Relaxed structures from a DFT study of a Si vacancy near the interface of SiO2 on Si(110)

They can include metastable forms and reference structures, such as a clean host or a free molecule. Learned potentials proposed many of the starting structures, and made any amorphous part.

A periodic cell (H6O73Si151, charge -2), relaxed in r2SCAN:
230
Lattice="10.8886 0 0 0 11.5491 0 -0.1241 0.8352 31.0585" pbc="T T T"
Si 1.542 4.083 0.551
Si 1.538 0.307 0.651
Si 7.966 2.154 0.659
Si 2.893 6.035 0.708
Si 7.995 6.081 0.657
Si 1.472 7.892 0.689
Si 2.767 9.861 0.743
Si 2.936 2.196 0.807
Si 8.094 9.921 0.841
Si 6.657 0.209 0.865
Si 6.71 4.13 0.875
Si 6.713 8.028 0.888
Si 0.049 0.286 2.525
Si 9.54 2.191 2.468
Si 0.067 4.109 2.465
Si 9.554 6.035 2.473
Si 0.029 7.956 2.568
Si 4.105 6.031 2.728
Si 4.038 9.876 2.732
Si 9.566 9.902 2.669
Si 5.396 0.241 2.811
Si 4.093 2.198 2.824
Si 5.444 4.112 2.814
Si 5.427 7.982 2.818
Si 1.331 0.269 4.541
Si 8.233 2.186 4.496
Si 1.333 4.118 4.513
Si 8.238 6.033 4.497
Si 6.863 0.259 4.638
Si 6.881 4.112 4.631
Si 2.698 6.04 4.598
Si 1.334 7.96 4.554
Si 2.682 9.889 4.62
Si 8.232 9.889 4.642
Si 2.682 2.191 4.66
Si 6.872 7.962 4.654
Si 0.014 0.257 6.497
Si 4.108 2.187 6.54
Si 9.55 2.186 6.468
Si 0.023 4.115 6.48
Si 5.476 4.113 6.521
Si 4.109 6.039 6.504
Si 9.548 6.041 6.473
Si 0.016 7.966 6.504
Si 4.102 9.888 6.517
Si 5.482 0.258 6.556
Si 5.482 7.968 6.562
Si 9.543 9.886 6.612
Si 1.393 0.259 8.413
Si 8.169 2.183 8.395
Si 1.41 4.112 8.418
Si 6.818 4.115 8.442
Si 8.167 6.049 8.396
Si 2.774 6.053 8.442
Si 1.398 7.961 8.415
Si 6.833 0.24 8.497
Si 2.773 2.167 8.469
Si 6.827 7.987 8.509
Si 2.769 9.886 8.46
Si 8.225 9.886 8.604
Si 9.527 2.172 10.316
Si -0.022 4.117 10.3
Si 5.432 4.11 10.346
Si 9.526 6.061 10.316
Si 0.008 7.991 10.313
Si 0.001 11.785 10.311
Si 4.146 2.139 10.395
Si 4.144 6.083 10.375
Si 4.128 9.885 10.407
Si 5.559 8.011 10.502
Si 5.567 11.754 10.49
Si 9.534 9.886 10.631
Si 2.687 2.186 12.235
Si 8.118 2.176 12.223
Si 1.342 4.125 12.215
Si 6.783 4.114 12.246
Si 2.698 6.05 12.23
Si 8.111 6.049 12.219
Si 1.324 11.825 12.245
Si 1.327 7.961 12.253
Si 2.686 9.896 12.28
Si 7.012 11.65 12.434
Si 6.994 8.119 12.454
Si 8.785 9.87 13.189
Si 10.602 8.125 13.974
Si 10.632 11.661 13.982
Si 4.047 2.171 14.128
Si 9.529 2.179 14.078
Si -0.052 4.119 14.12
Si 5.371 4.106 14.143
Si 4.047 6.067 14.14
Si 9.496 6.056 14.093
Si 5.4 7.97 14.211
Si 4.027 9.894 14.224
Si 5.409 11.82 14.164
Si 8.034 9.887 15.718
Si 1.411 4.108 15.941
Si 8.028 6.058 15.942
Si 1.16 11.801 15.946
Si 2.656 2.123 16.005
Si 8.16 2.172 15.984
Si 6.759 4.085 16.026
Si 2.585 6.118 15.969
Si 1.111 8.037 15.978
Si 2.569 9.898 16.117
Si 6.738 11.81 16.092
Si 6.67 8.01 16.19
Si 9.285 9.97 17.725
Si 0.109 4.178 17.832
Si 9.442 5.931 17.765
Si 9.563 2.319 17.881
Si 5.37 4.105 17.934
Si 3.932 6 17.899
Si 10.577 7.992 17.901
Si 10.743 11.795 17.93
Si 4.015 2.171 17.951
Si 5.351 11.79 17.994
Si 5.219 7.929 18.116
Si 3.885 9.954 18.114
O 8.511 2.751 19.098
O 8.52 5.512 19.09
O 8.337 10.143 19.098
H 3.131 2.216 19.159
O 6.277 4.136 19.337
O 0.925 4.307 19.29
O 3.041 5.909 19.292
O 0.75 11.56 19.314
O 6.218 11.713 19.411
O 3.027 10.24 19.526
Si 7.867 4.137 19.643
O 6.007 7.624 19.57
Si 1.827 5.328 20.167
Si 0.182 7.925 20.182
Si 7.344 10.834 20.154
Si 1.651 10.639 20.289
O 0.949 6.577 20.707
O 0.922 9.266 20.749
H 9.734 7.914 20.82
Si 6.084 8.156 21.078
O 6.697 9.649 21.059
O 8.194 4.127 21.214
O 8.069 11.839 21.216
O 2.417 4.544 21.457
O 1.832 11.453 21.684
O 4.616 8.235 21.781
O 6.936 7.178 22.085
O 3.019 2.096 22.311
O 4.893 3.954 22.31
Si 3.292 3.685 22.475
Si 7.671 0.801 22.696
O 6.583 1.991 22.7
Si 8.668 4.582 22.662
O 9.152 6.134 22.769
Si 2.022 0.963 22.883
O 9.905 3.69 23.181
Si 6.043 3.382 23.311
Si 8.076 7.251 23.25
O 0.659 1.666 23.413
Si 4.45 8.331 23.383
O 8.408 8.846 23.408
O 8.992 1.239 23.502
O 6.986 11.145 23.503
O 7.318 4.354 23.557
O 3.211 9.277 23.759
Si 10.152 2.273 23.922
O 2.903 4.023 24.028
O 4.12 6.856 23.99
H 0.375 9.618 23.987
O 5.819 8.909 24.05
Si 7.228 9.708 24.155
O 2.642 11.754 24.183
O 5.313 3.211 24.761
O 7.821 6.839 24.823
O 0.822 9.879 24.795
Si 2.398 10.254 24.758
Si 3.884 3.762 25.3
O 10.068 2.52 25.532
Si 3.6 6.667 25.516
O 1.996 6.896 25.614
O 7.638 9.949 25.703
O 10.276 7.133 25.923
O 9.04 4.869 26.119
O 4.019 5.196 26.053
Si 8.796 6.469 26.067
O 3.265 2.654 26.286
O 2.921 10.07 26.286
H 6.677 12.243 26.295
O 4.331 7.815 26.375
Si 9.459 3.43 26.728
Si 0.805 7.04 26.696
Si 6.813 10.866 26.77
O 5.372 10.203 26.963
Si 4.09 9.259 27.067
O 8.146 2.783 27.434
O 8.116 7.036 27.419
O 1.393 1.302 27.594
O 1.056 8.313 27.65
Si 2.671 2.277 27.729
O 0.875 5.784 27.697
O 10.509 3.582 27.957
O 7.534 10.843 28.215
O 9.9 12.011 28.385
O 2.202 3.642 28.471
O 9.736 9.406 28.521
O 3.769 1.492 28.628
Si 0.813 4.465 28.6
O 3.878 8.898 28.635
O 7.407 4.948 28.72
Si 7.477 3.35 28.801
Si 7.425 6.548 28.792
Si 0.417 9.165 28.849
Si 0.58 12.11 28.776
O 5.952 2.841 28.882
O 5.911 7.129 28.872
O 1.163 10.604 28.921
Si 8.97 10.781 28.908
Si 4.773 7.99 29.649
Si 4.823 2.056 29.72
O 8.334 2.909 30.114
O 8.306 6.989 30.091
O 0.722 1.317 30.201
O 0.583 4.832 30.16
O 0.553 8.484 30.305
O 3.772 6.993 30.442
O 8.864 10.857 30.511
O 5.546 0.893 30.578
H 3.571 10.703 30.648
O 4.014 3.035 30.717
O 5.54 8.982 30.665
H 5.629 5.019 30.797

A periodic cell (H6O73Si151, charge -1, net moment 1 μB), relaxed in r2SCAN:
230
Lattice="10.8886 0 0 0 11.5491 0 -0.1241 0.8352 31.0585" pbc="T T T"
Si 1.535 4.131 0.529
Si 1.513 0.351 0.609
Si 7.937 2.201 0.645
Si 7.986 6.127 0.62
Si 2.879 6.082 0.702
Si 1.452 7.936 0.691
Si 2.74 9.908 0.721
Si 2.918 2.237 0.77
Si 6.689 4.183 0.848
Si 8.078 9.977 0.815
Si 6.634 0.256 0.861
Si 6.711 8.077 0.863
Si 9.514 2.263 2.438
Si 0.04 4.18 2.43
Si 9.529 6.104 2.45
Si 0.023 0.36 2.488
Si 0.006 8.022 2.567
Si 9.551 9.972 2.63
Si 4.078 6.105 2.719
Si 4.003 9.943 2.713
Si 5.352 0.312 2.787
Si 4.061 2.274 2.794
Si 5.414 4.187 2.785
Si 5.4 8.055 2.784
Si 1.3 0.362 4.502
Si 8.191 2.277 4.451
Si 1.288 4.212 4.479
Si 8.198 6.124 4.466
Si 6.826 0.349 4.598
Si 2.64 2.29 4.622
Si 6.842 4.204 4.607
Si 2.657 6.129 4.575
Si 1.298 8.046 4.554
Si 6.836 8.052 4.617
Si 2.641 9.976 4.6
Si 8.195 9.978 4.578
Si 10.86 0.373 6.449
Si 9.5 2.295 6.415
Si 10.85 4.23 6.435
Si 5.425 0.369 6.498
Si 4.061 2.302 6.497
Si 5.427 4.23 6.495
Si 4.057 6.149 6.478
Si 9.49 6.157 6.451
Si -0.023 8.064 6.505
Si 5.431 8.073 6.514
Si 4.054 9.993 6.499
Si 9.513 9.994 6.525
Si 8.101 2.324 8.32
Si 1.356 0.384 8.361
Si 6.761 0.381 8.429
Si 2.714 2.313 8.415
Si 1.349 4.239 8.359
Si 6.764 4.255 8.417
Si 2.73 6.158 8.423
Si 8.113 6.186 8.386
Si 1.352 8.076 8.434
Si 2.709 10.008 8.444
Si 8.138 10.019 8.448
Si 6.744 8.121 8.47
Si -0.042 0.422 10.245
Si 9.471 2.321 10.211
Si 4.086 2.329 10.329
Si -0.031 4.247 10.269
Si 9.493 6.172 10.297
Si 5.416 0.389 10.37
Si 5.464 4.239 10.378
Si 4.103 6.194 10.355
Si -0.03 8.098 10.356
Si 5.399 8.161 10.429
Si 9.51 10.029 10.374
Si 3.955 10.081 10.456
Si 8.245 2.229 12.224
Si 2.693 2.381 12.206
Si 1.393 4.342 12.153
Si 8.144 6.141 12.234
Si 2.711 6.265 12.238
Si 6.801 0.356 12.28
Si 1.084 0.683 12.283
Si 6.847 4.171 12.304
Si 6.815 8.105 12.338
Si 1.274 8.161 12.331
Si 8.207 10.031 12.36
Si 2.495 10.182 12.4
Si 10.197 1.952 13.574
Si 0.046 4.158 14.047
Si 4.06 2.234 14.114
Si 4.102 6.121 14.127
Si 5.43 4.145 14.199
Si 9.481 6.084 14.157
Si 5.383 8.07 14.229
Si 5.427 11.889 14.198
Si 10.805 8.08 14.283
Si 3.99 10.002 14.25
Si 9.407 10.041 14.436
Si 10.014 0.666 15.468
Si 1.517 4.119 15.882
Si 6.842 3.833 16.029
Si 7.984 5.912 15.976
Si 2.744 6.081 16.027
Si 6.805 0.449 16.092
Si 2.784 2.165 16.076
Si 6.628 7.906 16.235
Si 1.304 7.966 16.191
Si 2.638 9.919 16.208
Si 7.89 9.885 16.184
Si 1.323 11.872 16.266
Si 9.778 2.089 17.712
Si 0.161 4.093 17.709
Si 9.485 5.848 17.739
Si 4.102 2.163 18.037
Si 5.497 4.034 17.964
Si 4.019 5.893 17.99
Si 10.648 7.894 18.008
Si 9.388 9.911 17.982
Si 5.453 11.783 17.997
Si 5.207 7.879 18.17
Si 3.971 9.96 18.183
Si 0.049 11.7 18.232
O 8.545 2.63 18.7
O 8.647 5.37 19.092
H 3.161 2.2 19.199
O 0.931 4.168 19.192
O 3.033 5.776 19.311
O 6.433 11.636 19.327
O 6.421 4.009 19.359
O 8.57 10.024 19.423
Si 8.025 3.939 19.536
O 6.053 7.641 19.591
O 3.128 10.254 19.594
O 0.743 11.392 19.688
Si 1.809 5.146 20.143
Si 0.272 7.785 20.292
Si 7.431 10.79 20.262
Si 1.792 10.467 20.494
O 0.91 6.35 20.734
O 1.205 9.002 20.841
H 9.854 7.906 20.966
O 8.489 3.79 21.079
Si 6.073 8.146 21.111
O 6.654 9.655 21.125
O 8.079 11.842 21.312
O 2.366 4.315 21.407
O 4.596 8.21 21.799
O 1.985 11.223 21.906
O 6.914 7.124 22.067
O 4.858 3.845 22.256
O 3.031 1.958 22.393
Si 3.27 3.553 22.473
Si 8.742 4.444 22.529
O 9.137 6.026 22.605
Si 7.657 0.749 22.8
O 6.501 1.87 22.788
Si 2.037 0.847 23.01
O 9.95 3.648 23.239
Si 8.092 7.127 23.191
Si 6.022 3.33 23.268
O 7.325 4.284 23.323
O 0.637 1.555 23.422
Si 4.451 8.293 23.407
O 8.433 8.719 23.408
O 8.943 1.253 23.612
O 7.041 11.039 23.57
O 3.245 9.259 23.833
Si 10.172 2.222 23.973
O 2.899 3.974 24.009
O 4.093 6.818 23.997
O 5.847 8.812 24.055
Si 7.269 9.582 24.178
H 0.444 9.071 24.439
O 2.626 11.739 24.374
O 0.79 9.929 24.692
O 5.346 3.303 24.753
O 7.861 6.682 24.756
Si 2.38 10.202 24.823
Si 3.882 3.759 25.289
Si 3.581 6.66 25.528
O 10.133 2.476 25.584
O 1.984 6.962 25.621
O 7.653 9.804 25.739
O 10.275 7.123 25.894
Si 8.811 6.411 26.041
O 9.097 4.826 26.147
O 3.941 5.181 26.07
H 6.73 12.157 26.18
O 3.303 2.628 26.274
O 4.356 7.776 26.391
O 2.864 9.975 26.356
Si 0.788 7.013 26.705
Si 6.819 10.804 26.727
Si 9.485 3.382 26.758
O 5.353 10.192 26.922
Si 4.095 9.222 27.075
O 8.142 2.763 27.433
O 8.107 7.009 27.371
O 1.405 1.273 27.563
O 0.873 5.707 27.625
Si 2.681 2.25 27.705
O 0.99 8.252 27.709
O 10.503 3.527 28.015
O 7.503 10.855 28.192
O 9.889 12.014 28.336
O 2.207 3.607 28.461
O 9.687 9.414 28.529
O 3.766 1.472 28.625
Si 0.821 4.431 28.59
O 3.88 8.884 28.643
O 7.409 4.951 28.711
Si 0.567 12.105 28.741
Si 7.465 3.352 28.784
Si 7.432 6.551 28.763
O 5.936 2.858 28.862
O 5.922 7.136 28.871
Si 0.362 9.162 28.868
O 1.126 10.592 28.916
Si 8.941 10.809 28.881
Si 4.812 2.071 29.701
Si 4.786 7.995 29.651
O 8.311 2.921 30.11
O 0.601 4.874 30.131
O 8.313 7.008 30.061
O 0.701 1.331 30.16
O 0.484 8.515 30.342
O 3.791 7.009 30.464
O 8.835 10.932 30.483
O 5.538 0.92 30.572
O 5.542 9.019 30.643
H 3.558 10.74 30.636
O 4.005 3.06 30.695
H 5.606 5.064 30.774

A periodic cell (H6O73Si151, charge -3, net moment 1 μB), relaxed in r2SCAN:
230
Lattice="10.8886 0 0 0 11.5491 0 -0.1241 0.8352 31.0585" pbc="T T T"
Si 1.527 0.309 0.65
Si 1.534 4.086 0.553
Si 7.958 2.156 0.66
Si 2.883 6.037 0.708
Si 7.988 6.082 0.658
Si 1.46 7.894 0.69
Si 2.756 9.862 0.744
Si 2.928 2.197 0.807
Si 8.09 9.924 0.837
Si 6.649 0.21 0.866
Si 6.702 4.131 0.874
Si 6.709 8.032 0.887
Si 0.039 0.288 2.522
Si 9.53 2.193 2.468
Si 0.059 4.112 2.464
Si 9.545 6.037 2.472
Si 0.02 7.957 2.567
Si 4.093 6.032 2.726
Si 4.028 9.878 2.73
Si 9.558 9.904 2.656
Si 5.385 0.242 2.807
Si 4.083 2.2 2.823
Si 5.433 4.115 2.812
Si 5.416 7.985 2.813
Si 1.322 0.273 4.542
Si 8.22 2.187 4.497
Si 1.321 4.121 4.514
Si 8.228 6.038 4.495
Si 6.855 0.258 4.632
Si 6.871 4.116 4.629
Si 2.687 6.043 4.598
Si 1.321 7.962 4.556
Si 6.862 7.965 4.647
Si 2.671 9.89 4.618
Si 8.225 9.888 4.625
Si 2.672 2.196 4.66
Si 0.004 0.26 6.498
Si 4.1 2.192 6.538
Si 9.537 2.187 6.466
Si 0.005 4.118 6.475
Si 5.468 4.119 6.521
Si 4.1 6.046 6.504
Si 9.536 6.047 6.471
Si 0.003 7.973 6.507
Si 4.092 9.893 6.516
Si 5.473 0.263 6.551
Si 5.476 7.973 6.56
Si 9.526 9.893 6.598
Si 1.381 0.266 8.418
Si 8.162 2.187 8.395
Si 1.394 4.12 8.407
Si 6.814 4.121 8.441
Si 2.756 6.056 8.438
Si 8.161 6.057 8.401
Si 1.383 7.969 8.423
Si 6.823 0.245 8.492
Si 2.756 2.18 8.462
Si 6.82 7.996 8.506
Si 2.758 9.893 8.46
Si 8.224 9.896 8.585
Si 9.527 2.175 10.318
Si -0.024 4.123 10.3
Si 5.43 4.118 10.347
Si 9.526 6.068 10.322
Si -0.004 8.005 10.325
Si -0.011 11.781 10.318
Si 4.131 2.152 10.385
Si 4.133 6.084 10.363
Si 4.122 9.892 10.401
Si 5.542 8.007 10.493
Si 5.545 11.775 10.479
Si 9.499 9.89 10.617
Si 2.684 2.188 12.237
Si 8.118 2.169 12.222
Si 1.343 4.131 12.217
Si 6.798 4.121 12.242
Si 2.698 6.06 12.229
Si 8.113 6.07 12.224
Si 1.319 7.969 12.267
Si 2.684 9.9 12.279
Si 1.316 11.826 12.256
Si 6.992 8.148 12.416
Si 7.001 11.639 12.393
Si 8.79 9.877 13.158
Si 10.619 8.159 14.013
Si 10.642 11.635 14.011
Si 4.059 2.171 14.126
Si 9.545 2.164 14.074
Si -0.056 4.124 14.121
Si 5.383 4.11 14.137
Si 4.066 6.075 14.133
Si 9.513 6.081 14.095
Si 5.424 11.822 14.147
Si 5.42 7.981 14.194
Si 4.038 9.899 14.219
Si 8.076 9.888 15.73
Si 1.431 4.11 15.933
Si 8.041 6.066 15.943
Si 2.68 2.129 16.014
Si 8.171 2.173 15.978
Si 6.774 4.09 16.023
Si 2.621 6.112 15.976
Si 1.147 8.02 15.989
Si 1.186 11.813 15.955
Si 2.585 9.899 16.118
Si 6.759 11.805 16.077
Si 6.688 8.024 16.18
Si 9.299 9.971 17.74
Si 0.124 4.18 17.817
Si 9.46 5.936 17.762
Si 9.584 2.317 17.869
Si 5.399 4.107 17.94
Si 3.963 5.992 17.903
Si 10.6 7.995 17.902
Si 10.763 11.794 17.93
Si 4.045 2.176 17.952
Si 5.376 11.79 17.982
Si 5.235 7.933 18.105
Si 3.904 9.959 18.11
O 8.547 2.749 19.106
O 8.554 5.511 19.102
O 8.39 10.13 19.149
H 3.166 2.218 19.165
O 6.31 4.132 19.345
O 0.935 4.31 19.285
O 3.064 5.902 19.296
O 0.758 11.567 19.329
O 6.256 11.71 19.397
O 3.043 10.248 19.526
Si 7.899 4.133 19.642
O 6.032 7.636 19.564
Si 1.839 5.329 20.158
Si 0.199 7.926 20.18
Si 7.367 10.834 20.161
Si 1.665 10.639 20.286
O 0.969 6.578 20.71
H 9.76 7.914 20.839
O 0.944 9.264 20.755
Si 6.096 8.162 21.07
O 6.697 9.661 21.074
O 8.217 4.118 21.219
O 8.075 11.845 21.232
O 2.419 4.54 21.455
O 1.845 11.449 21.691
O 4.624 8.229 21.776
O 6.945 7.183 22.082
O 3.026 2.097 22.322
O 4.896 3.959 22.314
Si 3.294 3.688 22.473
Si 7.672 0.805 22.706
O 6.579 1.991 22.713
Si 8.68 4.582 22.664
O 9.16 6.135 22.775
Si 2.026 0.962 22.884
O 9.916 3.697 23.197
Si 8.082 7.252 23.247
Si 6.047 3.388 23.314
O 0.66 1.662 23.416
Si 4.456 8.329 23.374
O 8.414 8.847 23.411
O 8.989 1.25 23.517
O 6.99 11.149 23.517
O 7.325 4.355 23.557
O 3.221 9.28 23.752
Si 10.157 2.276 23.929
O 2.905 4.029 24.027
O 4.119 6.857 23.987
O 5.822 8.906 24.046
H 0.39 9.609 23.954
Si 7.23 9.705 24.155
O 2.644 11.756 24.19
Si 2.399 10.251 24.75
O 5.317 3.224 24.766
O 7.819 6.84 24.819
O 0.823 9.872 24.77
Si 3.883 3.768 25.299
O 10.075 2.521 25.541
Si 3.597 6.671 25.512
O 1.994 6.904 25.61
O 7.634 9.94 25.706
O 10.272 7.133 25.92
O 9.039 4.869 26.119
O 4.013 5.202 26.055
Si 8.792 6.469 26.066
O 3.265 2.657 26.282
O 2.91 10.062 26.281
H 6.678 12.241 26.279
O 4.333 7.819 26.37
Si 9.455 3.431 26.732
Si 0.802 7.04 26.692
Si 6.807 10.867 26.762
O 5.361 10.213 26.952
Si 4.085 9.261 27.063
O 8.14 2.784 27.432
O 8.111 7.036 27.416
O 1.389 1.304 27.586
O 1.048 8.311 27.649
Si 2.668 2.277 27.725
O 0.874 5.779 27.684
O 10.503 3.584 27.961
O 7.527 10.849 28.206
O 9.896 12.014 28.373
O 2.199 3.642 28.464
O 9.729 9.411 28.508
O 3.765 1.49 28.622
Si 0.81 4.466 28.6
O 3.876 8.9 28.63
O 7.396 4.948 28.707
Si 7.467 3.351 28.799
Si 7.416 6.549 28.79
Si 0.409 9.168 28.846
Si 0.575 12.112 28.77
O 5.942 2.842 28.874
O 5.902 7.129 28.863
O 1.156 10.605 28.908
Si 8.964 10.786 28.899
Si 4.767 7.992 29.649
Si 4.816 2.057 29.718
O 8.324 2.913 30.11
O 8.296 6.988 30.087
O 0.718 1.319 30.192
O 0.58 4.838 30.154
O 0.542 8.489 30.3
O 3.763 6.997 30.437
O 8.854 10.861 30.498
O 5.542 0.894 30.571
H 3.557 10.703 30.645
O 4.003 3.036 30.709
O 5.54 8.984 30.656
H 5.626 5.019 30.791

A periodic cell (H6O73Si151, charge -4), relaxed in r2SCAN:
230
Lattice="10.8886 0 0 0 11.5491 0 -0.1241 0.8352 31.0585" pbc="T T T"
Si 1.488 0.332 0.64
Si 1.51 4.114 0.555
Si 7.922 2.169 0.658
Si 2.859 6.06 0.711
Si 7.955 6.097 0.658
Si 1.431 7.913 0.697
Si 2.716 9.886 0.748
Si 2.893 2.212 0.794
Si 8.064 9.941 0.831
Si 6.619 0.224 0.856
Si 6.668 4.149 0.87
Si 6.68 8.051 0.884
Si 0.018 4.131 2.446
Si 0.007 0.318 2.505
Si 9.487 2.212 2.456
Si 9.505 6.054 2.474
Si 10.872 7.974 2.57
Si 9.534 9.927 2.639
Si 4.06 6.055 2.725
Si 3.982 9.9 2.735
Si 5.34 0.265 2.784
Si 4.044 2.222 2.809
Si 5.398 4.138 2.807
Si 5.373 8.009 2.8
Si 1.269 0.307 4.529
Si 8.18 2.209 4.476
Si 1.27 4.143 4.494
Si 8.176 6.059 4.494
Si 6.805 0.288 4.601
Si 2.624 2.223 4.638
Si 6.828 4.136 4.631
Si 2.637 6.061 4.585
Si 1.285 7.985 4.564
Si 6.817 7.99 4.633
Si 2.615 9.921 4.621
Si 8.171 9.917 4.588
Si 5.41 0.291 6.513
Si 10.848 0.287 6.499
Si 4.033 2.218 6.531
Si 9.482 2.208 6.453
Si 5.414 4.138 6.521
Si 10.836 4.141 6.454
Si 4.039 6.062 6.489
Si 9.483 6.072 6.467
Si 5.409 7.993 6.525
Si 10.843 7.99 6.507
Si 4.031 9.919 6.519
Si 9.484 9.918 6.529
Si 1.305 0.289 8.446
Si 6.748 0.29 8.448
Si 8.114 2.216 8.389
Si 1.321 4.136 8.386
Si 6.757 4.141 8.444
Si 2.685 6.059 8.417
Si 8.108 6.073 8.396
Si 1.333 7.992 8.425
Si 8.119 9.917 8.448
Si 2.682 2.208 8.457
Si 6.744 8.001 8.463
Si 2.687 9.926 8.463
Si 9.484 2.204 10.3
Si 10.846 4.135 10.316
Si 4.046 6.066 10.345
Si 9.494 6.073 10.313
Si -0.016 0.308 10.401
Si 5.392 0.287 10.379
Si 4.026 2.211 10.394
Si 5.406 4.129 10.376
Si -0.035 8.007 10.357
Si 5.374 8.01 10.395
Si 3.984 9.941 10.445
Si 9.492 9.936 10.367
Si 1.332 4.157 12.24
Si 8.135 6.053 12.245
Si 2.603 2.166 12.271
Si 8.229 2.163 12.289
Si 6.825 4.088 12.261
Si 2.671 6.096 12.251
Si 1.317 8.037 12.306
Si 6.784 8.002 12.288
Si 8.185 9.888 12.329
Si 6.817 11.811 12.255
Si 2.55 10.055 12.357
Si 1.011 0.411 12.548
Si 9.885 1.769 13.988
Si 4.044 2.18 14.145
Si 10.809 3.999 14.116
Si 5.415 4.095 14.15
Si 9.548 6.04 14.136
Si 4.098 6.072 14.135
Si 5.397 8.02 14.21
Si 10.784 8.056 14.198
Si 4.001 9.935 14.236
Si 9.663 10.163 14.16
Si 5.423 11.83 14.158
Si 8.371 2.107 15.865
Si 1.478 4.079 15.904
Si 1.166 11.873 15.908
Si 6.883 4.011 15.99
Si 8.075 6.032 15.969
Si 2.701 6.061 16.013
Si 8.142 9.883 15.969
Si 6.843 11.834 16.043
Si 2.728 2.093 16.086
Si 1.315 7.995 16.108
Si 6.727 7.996 16.175
Si 2.603 9.988 16.17
Si 9.669 2.281 17.846
Si 0.183 4.164 17.789
Si 9.528 5.928 17.774
Si 5.524 4.077 17.932
Si 4.069 5.949 17.912
Si 9.448 9.994 17.894
Si 4.156 2.18 17.973
Si 10.691 7.971 17.953
Si 0.044 11.816 17.971
Si 5.48 11.787 17.967
Si 5.276 7.937 18.109
Si 3.976 9.981 18.119
O 8.622 2.736 19.075
O 8.669 5.502 19.147
H 3.314 2.215 19.214
O 0.994 4.315 19.261
O 3.179 5.836 19.315
O 8.574 10.093 19.328
O 6.416 11.684 19.347
O 6.413 4.146 19.352
O 0.823 11.6 19.448
Si 8 4.114 19.645
O 6.097 7.65 19.566
O 3.135 10.279 19.555
Si 1.92 5.296 20.146
Si 0.304 7.902 20.221
Si 7.459 10.826 20.21
Si 1.758 10.637 20.333
O 1.09 6.556 20.734
O 1.063 9.239 20.782
H 9.886 7.891 20.919
Si 6.136 8.171 21.071
O 6.721 9.676 21.105
O 8.303 4.064 21.231
O 8.107 11.861 21.294
O 2.457 4.48 21.447
O 4.66 8.219 21.777
O 1.934 11.404 21.77
O 6.984 7.183 22.079
O 4.936 3.952 22.334
O 3.083 2.075 22.378
Si 3.335 3.67 22.486
Si 8.729 4.566 22.673
Si 7.699 0.804 22.765
O 6.592 1.976 22.784
O 9.194 6.124 22.783
Si 2.072 0.949 22.933
O 9.964 3.697 23.239
Si 8.112 7.241 23.247
Si 6.078 3.393 23.346
O 0.695 1.651 23.443
Si 4.483 8.324 23.372
O 8.449 8.834 23.433
O 9.015 1.257 23.574
O 7.367 4.35 23.558
O 7.028 11.136 23.567
O 3.266 9.295 23.758
H 0.448 9.58 23.879
Si 10.197 2.273 23.965
O 2.933 4.044 24.03
O 4.124 6.858 23.99
O 5.854 8.885 24.049
Si 7.259 9.681 24.178
O 2.671 11.763 24.26
O 0.838 9.856 24.712
O 5.345 3.265 24.802
O 7.823 6.824 24.815
Si 2.413 10.24 24.753
Si 3.894 3.786 25.314
Si 3.598 6.685 25.515
O 10.108 2.524 25.576
O 1.996 6.937 25.61
O 7.636 9.901 25.739
O 10.266 7.135 25.915
O 9.043 4.868 26.129
O 4 5.219 26.074
Si 8.789 6.466 26.069
O 3.264 2.669 26.282
O 2.879 10.032 26.295
H 6.699 12.227 26.25
O 4.348 7.826 26.369
Si 9.453 3.431 26.75
Si 0.796 7.044 26.687
Si 6.801 10.86 26.759
O 5.338 10.236 26.935
Si 4.079 9.263 27.064
O 8.125 2.788 27.428
O 8.101 7.038 27.414
O 1.372 1.306 27.564
O 0.877 5.761 27.648
Si 2.652 2.278 27.716
O 1.021 8.301 27.664
O 10.481 3.59 27.993
O 7.499 10.857 28.213
O 9.874 12.019 28.355
O 2.183 3.639 28.461
O 9.702 9.42 28.504
O 3.744 1.486 28.612
Si 0.802 4.473 28.6
O 3.863 8.906 28.626
O 7.371 4.955 28.693
Si 7.439 3.357 28.792
Si 7.397 6.555 28.787
Si 0.381 9.175 28.849
Si 0.555 12.121 28.753
O 5.912 2.852 28.854
O 5.882 7.136 28.856
O 1.132 10.611 28.891
Si 8.942 10.797 28.897
Si 4.751 7.999 29.649
Si 4.791 2.064 29.709
O 8.29 2.922 30.104
O 0.576 4.88 30.141
O 8.271 6.998 30.084
O 0.7 1.335 30.166
O 0.508 8.508 30.306
O 3.742 7.013 30.438
O 8.833 10.88 30.493
O 5.522 0.901 30.552
O 5.526 9.002 30.64
O 3.974 3.042 30.697
H 3.523 10.719 30.653
H 5.594 5.037 30.786
